Relaxed point defects in Y3BiS6 (P21/m)

Each is one defect in a periodic cell, named by the atoms that it adds and removes. Nearby atoms may have rearranged, and its site needn't be the most stable one. Unless it was free, the lattice is the bulk crystal's, which may come from another functional.

Ge in place of one Bi atom (Bi5GeS36Y18, charge +2, atomic moments summing to 0.7 μB), loosely relaxed in r2SCAN:
60
Lattice="-11.1569 0 0.0016 3.6921 0 -10.7334 0 -12.0394 0" pbc="T T T"
S 2.263 -9.033 -10.038
S 2.355 -5.066 -10.043
S 2.28 -1.11 -10.017
Y -0.429 -8.846 -9.887
Y -0.323 -4.885 -9.894
Y -0.439 -0.961 -9.883
S -3.151 -8.793 -9.825
S -3.066 -4.983 -9.787
S -3.115 -1.003 -9.724
Y -7.497 -11.099 -8.968
Y -7.319 -7.059 -8.965
Y -7.274 -3.088 -8.933
S -0.574 -6.876 -8.028
S -0.543 -2.922 -8.027
S -5.837 -5.117 -7.781
S -0.775 -10.539 -7.73
S -5.897 -9.217 -7.73
Bi -3.255 -6.799 -7.749
S -5.874 -0.915 -7.702
Bi -3.212 -2.82 -7.377
Ge -4.42 -10.984 -7.093
S -8.753 -11.173 -6.564
S -8.626 -7.104 -6.592
S -8.587 -3.066 -6.569
S -2.234 -9.701 -6.55
S -2.245 -4.99 -5.808
S -2.196 -1.081 -5.697
Y -7.467 -9.156 -5.373
Y -7.305 -5.091 -5.398
Y 0.008 -6.988 -5.34
Y -0.046 -3.046 -5.325
Y -7.364 -1.063 -5.266
Y -0.069 -11.195 -5.205
S -5.05 -3.003 -5.057
S -5.007 -7.123 -5.025
S -5.213 -11.051 -4.925
S 1.162 -9.085 -4.131
S 1.267 -5.056 -4.11
S 1.277 -1.127 -4.035
Bi -3.942 -5.073 -3.601
Bi -3.776 -1.174 -3.448
Bi -4.302 -8.884 -3.073
S -1.585 -7.081 -3.081
S -1.602 -11.151 -2.919
S -1.592 -3.046 -2.946
S -6.729 -4.926 -2.765
S -6.899 -9.024 -2.703
S -6.737 -0.862 -2.649
Y -0.201 -9.097 -1.787
Y -0.135 -5.077 -1.794
Y -0.091 -1.061 -1.715
S -4.354 -6.958 -1.059
Y -7.15 -6.906 -0.989
Y -7.055 -2.892 -0.98
S -4.311 -2.902 -0.948
S -4.364 -10.905 -0.831
Y -7.108 -10.999 -0.743
S -9.82 -7.089 -0.691
S -9.75 -3.093 -0.65
S -9.817 -11.051 -0.609

Ge in place of one Bi atom (Bi15GeS96Y48, charge -1), relaxed in r2SCAN:
160
Lattice="-7.4648 8.0263 -10.7318 -7.4648 -8.0263 -10.7318 -14.849 8.0263 10.735" pbc="T T T"
Y -14.671 1.002 -19.661
S -13.35 -1.094 -18.48
S -16.107 1.003 -17.349
Y -14.85 -1.009 -16.125
Y -14.849 3.014 -16.124
S -12.566 -2.986 -15.747
S -12.619 1.002 -15.742
S -17.408 3.005 -14.874
Bi -11.633 -0.931 -14.116
Bi -11.629 2.935 -14.116
S -20.188 5.02 -13.719
S -14.307 -1.018 -13.438
S -14.304 3.019 -13.437
Y -18.777 3.012 -12.519
S -11.801 -3.007 -11.687
S -11.828 1.001 -11.711
S -22.962 4.995 -11.734
S -11.801 5.007 -11.687
Y -14.564 1 -11.595
Y -14.526 5.045 -11.612
S -17.259 1.002 -11.402
S -17.234 5.007 -11.413
S -8.87 -0.986 -10.069
S -20.019 3.007 -10.059
S -8.868 2.99 -10.069
S -19.987 7.026 -10.059
S -8.812 -5.048 -10.034
S -8.814 7.053 -10.036
Y -11.524 -5.023 -9.868
Y -11.565 -1.013 -9.854
Y -11.564 3.015 -9.853
Y -22.692 6.99 -9.874
Y -11.525 7.025 -9.869
S -14.293 -1.01 -9.756
Y -22.733 3.003 -9.848
S -14.292 3.012 -9.757
S -25.423 6.978 -9.776
S -14.263 7.036 -9.75
Y -18.447 9.029 -8.951
Y -7.353 -2.984 -8.948
Y -18.502 1.002 -8.935
Y -7.331 1.001 -8.944
Y -18.477 5.003 -8.948
Y -7.352 4.99 -8.948
S -11.795 -3.012 -8.009
S -11.808 1 -8.015
S -22.969 5.019 -8.027
S -11.796 5.015 -8.009
S -22.902 9.029 -8.017
S -11.782 9.026 -8.008
S -5.902 -0.996 -7.759
S -5.903 3 -7.759
S -17.042 7.009 -7.753
S -5.885 -4.927 -7.749
S -17.061 -0.994 -7.746
S -17.061 2.998 -7.746
Bi -14.498 -3.023 -7.368
Bi -14.519 1.001 -7.367
Bi -14.498 5.022 -7.369
Bi -25.761 5.268 -7.419
Bi -14.478 9.028 -7.392
Ge -25.239 9.025 -7.331
S -8.685 -2.998 -6.583
S -19.854 1.001 -6.588
S -8.679 1.003 -6.588
S -19.84 5.008 -6.596
S -8.686 5.003 -6.583
S -19.818 9.028 -6.59
S -13.501 -1.004 -5.735
S -13.502 3.006 -5.735
S -13.492 7.015 -5.737
S -24.62 7.093 -5.748
S -24.62 10.962 -5.749
S -13.492 11.039 -5.736
Y -18.559 -0.999 -5.392
Y -7.373 -0.999 -5.388
Y -18.559 3.001 -5.392
Y -7.373 3.005 -5.387
Y -22.414 5.007 -5.356
Y -18.54 7.013 -5.403
Y -18.541 11.044 -5.404
Y -11.232 -3.005 -5.336
Y -11.238 1.004 -5.342
Y -11.233 5.011 -5.336
Y -22.357 9.03 -5.325
Y -11.226 9.029 -5.341
S -16.285 -3.009 -5.006
S -5.1 -3.036 -5.016
S -16.287 1 -5.004
S -5.102 1.003 -5.014
S -16.284 5.01 -5.005
S -16.275 9.028 -5.016
S -9.94 -0.995 -4.145
S -21.109 3.004 -4.142
S -9.94 3.002 -4.143
S -21.101 7.002 -4.13
S -9.943 7.027 -4.142
S -21.101 11.059 -4.131
Bi -3.958 -1.038 -3.464
Bi -3.961 3.043 -3.46
Bi -15.278 -1.018 -3.381
Bi -15.28 3.012 -3.378
Bi -15.275 7.029 -3.373
Bi -15.279 11.019 -3.37
S -12.724 1.003 -2.983
S -23.903 4.994 -2.985
S -12.724 5.013 -2.987
S -23.896 9.029 -2.984
S -12.733 9.028 -2.995
S -23.902 13.065 -2.985
S -17.982 -0.997 -2.717
S -6.788 -1.013 -2.729
S -17.982 2.999 -2.717
S -6.789 3.014 -2.727
S -17.978 7.033 -2.742
S -17.98 11.022 -2.743
Y -11.285 -1.003 -1.794
Y -22.441 3.017 -1.777
Y -11.287 3.009 -1.794
Y -22.478 7.024 -1.792
Y -11.312 7.019 -1.787
Y -22.477 11.034 -1.793
S -15.494 1.003 -0.966
S -15.497 5.035 -1.003
S -15.503 9.029 -0.992
Y -18.214 1.001 -0.852
Y -7.032 1 -0.921
S -4.313 1.002 -0.948
Y -18.23 5.039 -0.898
Y -7.062 4.984 -0.879
Y -18.24 9.027 -0.877
Y -18.231 13.017 -0.898
S -20.909 1.002 -0.693
S -9.751 1.004 -0.687
S -20.939 5.036 -0.679
S -9.77 5.025 -0.68
S -20.952 9.029 -0.687
S -20.94 13.022 -0.68
S -12.523 3.005 0.674
S -12.554 7.024 0.672
Y -15.226 3.041 0.858
S -17.987 7.021 0.939
Y -15.268 7.027 0.884
S -17.989 11.034 0.939
S -6.798 2.991 0.981
S -17.956 3.052 0.956
Y -11.013 5.028 1.784
S -15.503 5.011 2.704
S -15.504 9.028 2.71
S -9.577 3.024 2.979
Bi -18.298 4.756 3.31
Bi -18.257 9.028 3.412
S -12.376 5.022 4.135
S -17.171 7.029 4.989
S -17.172 11.029 4.991
Y -14.951 5.025 5.375
Y -14.967 9.028 5.392
S -13.644 7.026 6.589
S -16.425 9.028 7.783
Y -14.975 7.015 8.954

Ge in place of one Bi atom (Bi5GeS36Y18, charge +3), relaxed in HSE06:
60
Lattice="-11.1569 0 0.0016 3.6921 0 -10.7334 0 -12.0394 0" pbc="T T T"
S 2.278 -8.96 -10.096
S 2.31 -4.931 -10.072
Y -0.406 -8.954 -9.878
S -3.142 -8.843 -9.921
S 2.359 -0.942 -9.937
S -3.101 -5.102 -9.779
Y -0.369 -5.072 -9.808
S -3.078 -1.079 -9.75
Y -0.414 -1.034 -9.816
Y -7.316 -10.869 -8.978
Y -7.38 -6.965 -8.979
Y -7.308 -3.038 -8.984
S -0.761 -7.086 -7.97
S -0.574 -3.058 -7.995
Bi -3.592 -7.088 -7.889
S -0.824 -10.84 -7.805
S -5.901 -8.877 -7.794
S -5.817 -5.023 -7.766
S -5.672 -0.748 -7.65
Bi -3.219 -3.168 -7.396
S -2.529 -10.095 -6.941
S -8.663 -10.991 -6.605
S -8.65 -6.879 -6.598
S -8.558 -2.918 -6.595
Ge -3.981 -11.814 -6.538
S -2.212 -4.977 -5.774
S -2.432 -1.147 -5.71
Y -7.395 -8.927 -5.468
Y 0.055 -6.836 -5.353
Y -7.287 -4.923 -5.363
Y 0.001 -3.006 -5.295
Y -7.4 -0.92 -5.306
Y -0.014 -11.043 -5.212
S -4.929 -7.138 -5.005
S -5.095 -3.027 -5.001
S -5.183 -11.059 -4.836
S 1.207 -8.936 -4.191
S 1.322 -4.916 -4.088
S 1.249 -0.996 -4.076
Bi -3.844 -5.127 -3.605
S -1.557 -6.957 -3.106
Bi -4.182 -1.329 -3.11
S -1.557 -10.97 -2.996
Bi -4.226 -8.917 -3.036
S -1.564 -2.956 -2.984
S -6.832 -9.131 -2.766
S -6.681 -4.964 -2.742
S -6.816 -1.004 -2.65
Y -0.147 -8.974 -1.83
Y -0.129 -4.96 -1.799
Y -0.181 -0.927 -1.738
Y -7.135 -6.983 -1.091
S -4.334 -7.041 -1.032
S -4.363 -11.024 -0.863
Y -7.096 -3.023 -0.893
S -4.323 -2.989 -0.902
Y -7.103 -11.078 -0.737
S -9.792 -10.964 -0.68
S -9.801 -6.963 -0.689
S -9.788 -2.955 -0.662

Ge in place of one Bi atom (Bi5GeS36Y18, charge +2, atomic moments summing to 0.7 μB), relaxed in HSE06:
60
Lattice="-11.1569 0 0.0016 3.6921 0 -10.7334 0 -12.0394 0" pbc="T T T"
S 2.277 -9.028 -10.04
S 2.36 -5.056 -10.045
S 2.288 -1.117 -10.016
Y -0.426 -8.852 -9.884
Y -0.323 -4.89 -9.9
Y -0.446 -0.974 -9.898
S -3.137 -8.78 -9.834
S -3.061 -4.991 -9.792
S -3.114 -1.027 -9.747
Y -7.492 -11.102 -8.965
Y -7.321 -7.048 -8.97
Y -7.268 -3.087 -8.926
S -0.58 -6.877 -8.018
S -0.556 -2.928 -8.024
Bi -3.237 -6.766 -7.784
S -5.851 -5.12 -7.77
S -0.79 -10.555 -7.739
S -5.906 -9.222 -7.706
S -5.867 -0.901 -7.683
Bi -3.189 -2.807 -7.377
Ge -4.452 -10.972 -7.056
S -8.749 -11.168 -6.556
S -2.266 -9.733 -6.587
S -8.624 -7.099 -6.589
S -8.585 -3.06 -6.562
S -2.257 -4.982 -5.825
S -2.198 -1.092 -5.688
Y -7.48 -9.155 -5.371
Y -7.317 -5.089 -5.399
Y 0.017 -6.98 -5.322
Y -0.048 -3.042 -5.316
Y -7.37 -1.057 -5.268
Y -0.075 -11.184 -5.21
S -5.036 -3.008 -5.052
S -5 -7.116 -5.005
S -5.225 -11.046 -4.899
S 1.162 -9.079 -4.135
S 1.269 -5.043 -4.112
S 1.271 -1.12 -4.047
Bi -3.952 -5.081 -3.617
Bi -3.774 -1.208 -3.453
Bi -4.317 -8.859 -3.054
S -1.574 -7.073 -3.078
S -1.587 -3.047 -2.951
S -1.591 -11.158 -2.925
S -6.709 -4.935 -2.771
S -6.9 -9.031 -2.702
S -6.715 -0.866 -2.653
Y -0.2 -9.1 -1.792
Y -0.135 -5.075 -1.797
Y -0.093 -1.058 -1.722
S -4.356 -6.963 -1.058
Y -7.143 -6.912 -0.994
Y -7.053 -2.894 -0.997
S -4.315 -2.916 -0.947
S -4.365 -10.905 -0.82
Y -7.098 -11.003 -0.738
S -9.822 -7.087 -0.693
S -9.816 -11.05 -0.609
S -9.756 -3.092 -0.648

Ge in place of one Bi atom (Bi5GeS36Y18, charge +1), relaxed in HSE06:
60
Lattice="-11.1569 0 0.0016 3.6921 0 -10.7334 0 -12.0394 0" pbc="T T T"
S 2.34 -5.095 -10.061
S 2.282 -9.095 -10.02
S 2.295 -1.132 -10.026
Y -0.416 -1.028 -9.974
Y -0.416 -8.806 -9.862
Y -0.34 -4.867 -9.94
S -3.13 -8.795 -9.809
S -3.082 -4.959 -9.817
S -3.095 -1.039 -9.782
Y -7.412 -11.152 -8.94
Y -7.332 -7.098 -8.948
Y -7.283 -3.112 -8.91
S -0.575 -6.768 -8.061
S -0.592 -2.9 -8.049
S -5.927 -9.2 -7.706
Bi -3.222 -6.752 -7.725
S -5.885 -5.149 -7.745
S -5.883 -1.028 -7.717
S -0.75 -10.173 -7.511
Bi -3.268 -2.702 -7.429
Ge -4.173 -10.864 -7.131
S -8.737 -11.206 -6.565
S -8.673 -7.168 -6.59
S -8.638 -3.115 -6.559
S -2.121 -9.253 -6.266
S -2.284 -4.984 -5.826
S -2.21 -1.04 -5.717
Y -7.456 -9.191 -5.387
Y -0.075 -7.155 -5.361
Y -7.39 -5.149 -5.401
Y -0.073 -3.108 -5.336
Y -7.362 -1.108 -5.324
Y -0.048 -11.19 -5.155
S -5.045 -2.99 -5.064
S -5.006 -7.117 -5.01
S -5.164 -11.021 -4.946
S 1.199 -5.153 -4.163
S 1.212 -9.123 -4.072
S 1.269 -1.183 -4.057
Bi -3.932 -5.043 -3.632
Bi -3.883 -1.085 -3.521
Bi -4.313 -8.859 -3.088
S -1.596 -7.127 -3.048
S -1.579 -3.097 -2.97
S -1.584 -11.182 -2.898
S -6.742 -4.948 -2.79
S -6.89 -9.017 -2.701
S -6.716 -0.856 -2.686
Y -0.196 -9.129 -1.761
Y -0.141 -5.118 -1.814
Y -0.104 -1.112 -1.734
S -4.368 -6.954 -1.059
Y -7.14 -6.905 -0.968
Y -7.072 -2.916 -1.02
S -4.327 -2.922 -1.018
S -4.361 -10.893 -0.779
Y -7.083 -10.984 -0.741
S -9.818 -7.118 -0.678
S -9.764 -3.128 -0.651
S -9.797 -11.101 -0.621

Ge in place of one Bi atom (Bi5GeS36Y18, atomic moments summing to 0.7 μB), loosely relaxed in HSE06:
60
Lattice="-11.1569 0 0.0016 3.6921 0 -10.7334 0 -12.0394 0" pbc="T T T"
S 2.278 -5.018 -10.085
S 2.328 -9.057 -10.041
S 2.321 -0.978 -10.04
Y -0.381 -8.972 -9.883
Y -0.422 -5.019 -9.862
Y -0.39 -1.062 -9.882
S -3.097 -8.953 -9.781
S -3.143 -5.012 -9.759
S -3.103 -1.073 -9.779
Y -7.348 -7.009 -8.95
Y -7.215 -11.041 -8.932
Y -7.349 -3.024 -8.947
S -0.613 -11.037 -7.98
S -0.688 -7.031 -8.015
S -0.684 -3.01 -8.013
S -5.909 -8.948 -7.753
S -5.916 -1.086 -7.752
S -5.883 -5.018 -7.736
Bi -3.436 -7.165 -7.444
Bi -3.419 -2.93 -7.443
Ge -2.758 -11.051 -7.082
S -8.648 -11.031 -6.606
S -8.685 -7.005 -6.586
S -8.69 -3.026 -6.586
S -2.35 -9.164 -5.754
S -2.357 -5.014 -5.808
S -2.34 -0.877 -5.747
Y -7.375 -9.016 -5.415
Y -0.065 -7.007 -5.357
Y -7.379 -5.013 -5.394
Y -0.069 -3.045 -5.352
Y -7.38 -1.01 -5.418
Y 0.032 -11.048 -5.252
S -5.137 -11.042 -5.012
S -5.076 -7.069 -5.008
S -5.081 -2.976 -5.012
S 1.239 -8.995 -4.127
S 1.218 -5.026 -4.146
S 1.237 -1.058 -4.124
Bi -3.943 -5.026 -3.52
Bi -4.253 -9.102 -3.336
Bi -4.262 -0.964 -3.331
S -1.531 -11.037 -2.972
S -1.57 -7.018 -3.035
S -1.571 -3.02 -3.034
S -6.749 -5.015 -2.759
S -6.85 -9.06 -2.706
S -6.856 -0.975 -2.707
Y -0.163 -9.028 -1.784
Y -0.147 -5.019 -1.797
Y -0.167 -1.011 -1.782
S -4.336 -7.022 -0.976
S -4.34 -3.008 -0.979
S -4.368 -11.038 -0.944
Y -7.067 -6.983 -0.912
Y -7.072 -3.045 -0.91
Y -7.085 -11.036 -0.768
S -9.775 -11.04 -0.692
S -9.789 -7.022 -0.683
S -9.791 -3.015 -0.68

Ge in place of one Bi atom (Bi5GeS36Y18, charge -1), relaxed in HSE06:
60
Lattice="-11.1569 0 0.0016 3.6921 0 -10.7334 0 -12.0394 0" pbc="T T T"
S 2.28 -5.014 -10.071
S 2.323 -9.062 -10.044
S 2.319 -0.974 -10.046
Y -0.393 -9.005 -9.871
Y -0.432 -5.024 -9.861
Y -0.397 -1.032 -9.872
S -3.106 -8.985 -9.784
S -3.148 -5.016 -9.784
S -3.107 -1.053 -9.782
Y -7.229 -11.04 -8.918
Y -7.356 -7.013 -8.936
Y -7.355 -3.017 -8.934
S -0.609 -11.039 -8.009
S -0.67 -7.032 -8.014
S -0.669 -3.01 -8.017
S -5.924 -8.958 -7.738
S -5.931 -5.016 -7.737
S -5.921 -1.077 -7.736
Bi -3.371 -7.167 -7.379
Bi -3.368 -2.874 -7.379
Ge -2.952 -11.04 -7.331
S -8.652 -11.031 -6.589
S -8.711 -7.015 -6.574
S -8.712 -3.012 -6.575
S -2.311 -9.087 -5.757
S -2.364 -5.016 -5.766
S -2.314 -0.948 -5.757
Y -7.393 -9.015 -5.401
Y -7.411 -5.012 -5.401
Y -7.394 -1.008 -5.403
Y -0.052 -11.045 -5.321
Y -0.12 -7.029 -5.336
Y -0.122 -3.021 -5.336
S -5.126 -11.043 -5.008
S -5.093 -7.058 -5.01
S -5.098 -2.988 -5.011
S 1.206 -9.021 -4.135
S 1.192 -5.023 -4.147
S 1.205 -1.026 -4.135
Bi -4.007 -5.028 -3.472
Bi -4.173 -9.097 -3.415
Bi -4.175 -0.959 -3.414
S -1.559 -11.039 -2.987
S -1.575 -7.01 -2.979
S -1.573 -3.029 -2.977
S -6.774 -5.019 -2.757
S -6.819 -9.046 -2.715
S -6.822 -0.993 -2.718
Y -0.161 -9.027 -1.781
Y -0.135 -5.022 -1.783
Y -0.16 -1.01 -1.78
S -4.356 -11.037 -0.957
S -4.34 -7.016 -0.97
S -4.341 -3.026 -0.965
Y -7.058 -6.999 -0.899
Y -7.061 -3.035 -0.901
Y -7.071 -11.04 -0.823
S -9.778 -11.037 -0.688
S -9.782 -7.031 -0.668
S -9.785 -3.011 -0.669

Zr in place of one Y atom (Bi6S36Y17Zr, charge -1), loosely relaxed in r2SCAN:
60
Lattice="-11.1569 0 0.0016 3.6921 0 -10.7334 0 -12.0394 0" pbc="T T T"
S 2.28 -4.992 -10.066
S -3.18 -9.098 -10.026
S 2.291 -9.129 -10.034
S 2.271 -0.914 -10.02
Y -0.431 -9.079 -9.861
Y -0.438 -5.071 -9.85
S -3.15 -1.099 -9.863
Y -0.482 -1.003 -9.856
S -3.119 -5.03 -9.835
Y -7.397 -6.98 -8.959
Zr -7.418 -11.11 -8.937
Y -7.363 -3.016 -8.925
S -0.778 -10.992 -8.026
S -0.572 -7.116 -8.005
S -0.542 -3.029 -8.015
S -6.124 -9.179 -7.908
S -6.05 -0.88 -7.868
S -5.953 -5.016 -7.799
Bi -3.574 -10.419 -7.669
Bi -3.165 -3.039 -7.321
Bi -3.225 -7.479 -7.164
S -8.751 -11.027 -6.701
S -8.647 -7.028 -6.551
S -8.674 -2.98 -6.552
S -2.204 -1.086 -5.704
S -2.158 -4.891 -5.637
Y -0.176 -11.003 -5.354
Y -7.403 -9.068 -5.403
Y -7.331 -4.996 -5.417
Y -7.399 -0.955 -5.429
S -1.996 -8.869 -5.291
Y -0.019 -6.989 -5.259
Y -0.072 -2.975 -5.266
S -5.066 -10.99 -5.078
S -5.058 -3.01 -5.076
S -5.075 -7.118 -5.014
S 1.273 -9.067 -4.081
S 1.305 -4.967 -4.074
S 1.239 -0.915 -4.106
Bi -3.937 -1.044 -3.539
Bi -3.894 -5.011 -3.441
Bi -4.176 -9.08 -3.297
S -1.565 -11.064 -2.912
S -6.842 -9.069 -2.759
S -1.524 -6.876 -2.812
S -6.71 -5.052 -2.79
S -1.54 -2.974 -2.849
S -6.76 -1.063 -2.816
Y -0.165 -9.007 -1.773
Y -0.034 -4.962 -1.737
Y -0.099 -0.977 -1.748
Y -7.093 -11.165 -0.976
S -4.371 -11.073 -0.991
S -4.347 -7.073 -0.973
Y -7.078 -6.988 -0.953
Y -7.022 -3.064 -0.955
S -4.3 -3.043 -0.962
S -9.778 -7.045 -0.63
S -9.742 -2.945 -0.605
S -9.826 -11.012 -0.489

Zr in place of one Y atom (Bi6S36Y17Zr, charge -3), loosely relaxed in r2SCAN:
60
Lattice="-11.1569 0 0.0016 3.6921 0 -10.7334 0 -12.0394 0" pbc="T T T"
S 2.371 -9.092 -10.08
S 2.225 -4.976 -10.122
S 2.391 -0.93 -10.084
S -3.088 -9.149 -9.888
S -3.102 -0.909 -9.864
Y -0.336 -9.031 -9.766
S -3.184 -5.046 -9.809
Y -0.507 -5.043 -9.749
Y -0.323 -1.021 -9.739
Y -7.469 -6.941 -8.977
Y -7.426 -3.046 -8.952
Y -7.125 -11.018 -8.924
S -0.499 -11.046 -8.067
Bi -4.158 -11.031 -8.041
S -0.735 -7.06 -7.951
S -0.702 -3.008 -7.935
S -5.913 -8.687 -7.812
S -5.953 -5.001 -7.823
S -5.902 -1.245 -7.715
Bi -3.57 -7.035 -7.099
Bi -3.502 -2.901 -7.009
S -8.664 -11.042 -6.649
S -8.776 -6.973 -6.621
S -8.706 -2.969 -6.576
S -2.306 -8.97 -5.657
S -2.381 -5.011 -5.6
Y -0.118 -11.08 -5.465
S -5.538 -10.875 -5.495
S -2.239 -1.084 -5.543
Y -7.454 -8.985 -5.415
Y -7.364 -4.989 -5.437
Y -0.17 -7.046 -5.287
Y -0.1 -3.013 -5.273
Y -7.353 -0.969 -5.325
S -5.282 -6.897 -4.967
S -5.218 -3.05 -4.898
S 1.168 -9.074 -4.186
S 1.259 -0.987 -4.157
S 1.25 -5.048 -4.144
Bi -4.086 -9.634 -3.681
Bi -4.188 -5.016 -3.276
Bi -3.646 -0.511 -3.17
S -1.356 -11.099 -2.872
S -1.493 -7.013 -2.852
S -1.426 -3.072 -2.844
S -6.899 -9.209 -2.673
S -6.877 -5.014 -2.706
S -6.767 -0.867 -2.633
Y -0.047 -8.977 -1.757
Y -0.041 -5.05 -1.778
Y 0.021 -1.089 -1.746
Zr -7.013 -11.061 -0.9
Y -7.005 -7.062 -0.896
S -4.33 -7.02 -0.885
S -4.331 -3.064 -0.852
Y -7 -2.999 -0.868
S -4.369 -11.059 -0.82
S -9.601 -11.039 -0.751
S -9.711 -7.042 -0.613
S -9.69 -3.051 -0.584

Zr in place of one Y atom (Bi6S36Y17Zr, atomic moments summing to 0.7 μB), loosely relaxed in r2SCAN:
60
Lattice="-11.1569 0 0.0016 3.6921 0 -10.7334 0 -12.0394 0" pbc="T T T"
S 2.303 -5.018 -10.064
S 2.32 -9.145 -10.022
S 2.318 -0.916 -10.003
S -3.133 -9.041 -9.91
Y -0.399 -9.035 -9.865
Y -0.401 -5.027 -9.867
Y -0.423 -0.983 -9.862
S -3.108 -5.023 -9.783
S -3.123 -1.033 -9.789
Y -7.363 -7.027 -8.965
Zr -7.346 -11.077 -8.903
Y -7.328 -3.017 -8.939
S -0.673 -10.984 -8.021
S -0.612 -7.042 -8.003
S -0.563 -3.005 -8.016
S -6.043 -9.176 -7.866
S -5.923 -5.047 -7.783
S -5.989 -0.884 -7.847
Bi -3.368 -10.559 -7.396
Bi -3.195 -2.954 -7.368
Bi -3.273 -7.112 -7.294
S -8.706 -11.062 -6.692
S -8.67 -7.051 -6.586
S -8.659 -2.999 -6.575
S -2.266 -4.968 -5.705
S -2.231 -1.066 -5.705
S -2.187 -8.972 -5.533
Y -7.406 -9.071 -5.418
Y -7.364 -5.03 -5.419
Y -7.37 -0.992 -5.4
Y -0.117 -11.054 -5.337
Y -0.032 -7.032 -5.3
Y -0.064 -2.993 -5.292
S -5.091 -3.001 -5.061
S -5.1 -11.008 -5.03
S -5.106 -7.068 -5.021
S 1.245 -9.087 -4.117
S 1.254 -5.014 -4.116
S 1.252 -0.967 -4.111
Bi -3.968 -1.056 -3.496
Bi -4.069 -5.029 -3.421
Bi -4.192 -9.068 -3.282
S -1.557 -11.075 -2.944
S -1.536 -7.007 -2.932
S -1.553 -2.997 -2.91
S -6.775 -5.015 -2.756
S -6.774 -1.021 -2.755
S -6.851 -9.044 -2.743
Y -0.148 -9.047 -1.772
Y -0.106 -5.016 -1.775
Y -0.106 -1.006 -1.749
S -4.351 -11.022 -0.98
S -4.34 -7.033 -0.99
S -4.317 -3.017 -0.966
Y -7.078 -11.097 -0.915
Y -7.081 -6.996 -0.916
Y -7.046 -3.006 -0.911
S -9.781 -7.051 -0.662
S -9.756 -3.008 -0.646
S -9.807 -11.039 -0.501

Zr in place of one Y atom (Bi6S36Y17Zr, charge -2, atomic moments summing to 0.6 μB), loosely relaxed in r2SCAN:
60
Lattice="-11.1569 0 0.0016 3.6921 0 -10.7334 0 -12.0394 0" pbc="T T T"
S -3.2 -9.231 -10.077
S 2.264 -9.028 -10.097
S 2.249 -0.976 -10.106
S 2.242 -4.984 -10.04
S -3.165 -0.936 -9.957
Y -0.44 -9.069 -9.86
Y -0.475 -1.003 -9.86
S -3.174 -5.004 -9.818
Y -0.482 -5.04 -9.827
Y -7.382 -11.066 -8.976
Y -7.405 -6.963 -8.942
Y -7.391 -2.981 -8.914
S -0.755 -10.986 -8.014
S -0.633 -7.118 -7.99
S -0.66 -3.005 -8.014
S -6.063 -9.032 -7.845
S -5.962 -4.98 -7.755
S -5.979 -1.007 -7.78
Bi -3.554 -10.465 -7.677
Bi -3.339 -3.192 -7.286
Bi -3.255 -7.542 -7.17
S -8.729 -11.009 -6.61
S -8.693 -6.994 -6.551
S -8.729 -2.974 -6.56
S -2.254 -1.056 -5.77
S -2.221 -4.891 -5.608
Y -7.399 -9.028 -5.387
Y -7.391 -4.97 -5.406
Y -7.379 -0.961 -5.424
Y -0.134 -10.988 -5.343
S -2.009 -8.873 -5.264
Y -0.137 -2.96 -5.293
Y -0.071 -6.964 -5.246
S -5.052 -10.939 -5.066
S -5.137 -7.14 -4.974
S -5.116 -3.012 -4.998
S 1.261 -9.009 -4.089
S 1.242 -4.936 -4.067
S 1.215 -0.943 -4.143
Bi -3.788 -0.973 -3.648
Bi -4.103 -4.986 -3.41
Bi -4.188 -9.062 -3.332
S -1.557 -11.067 -2.904
S -1.555 -2.917 -2.861
S -1.534 -6.888 -2.793
S -6.812 -5.052 -2.754
S -6.828 -0.966 -2.775
S -6.856 -9.132 -2.702
Y -0.139 -8.977 -1.779
Y -0.04 -0.97 -1.765
Y -0.11 -4.942 -1.728
Zr -7.025 -11.2 -1.042
S -4.426 -11.063 -0.99
Y -7.051 -2.982 -0.96
Y -7.103 -7.012 -0.909
S -4.399 -7.048 -0.931
S -4.35 -3.042 -0.929
S -9.664 -10.99 -0.679
S -9.789 -6.998 -0.62
S -9.755 -2.972 -0.594
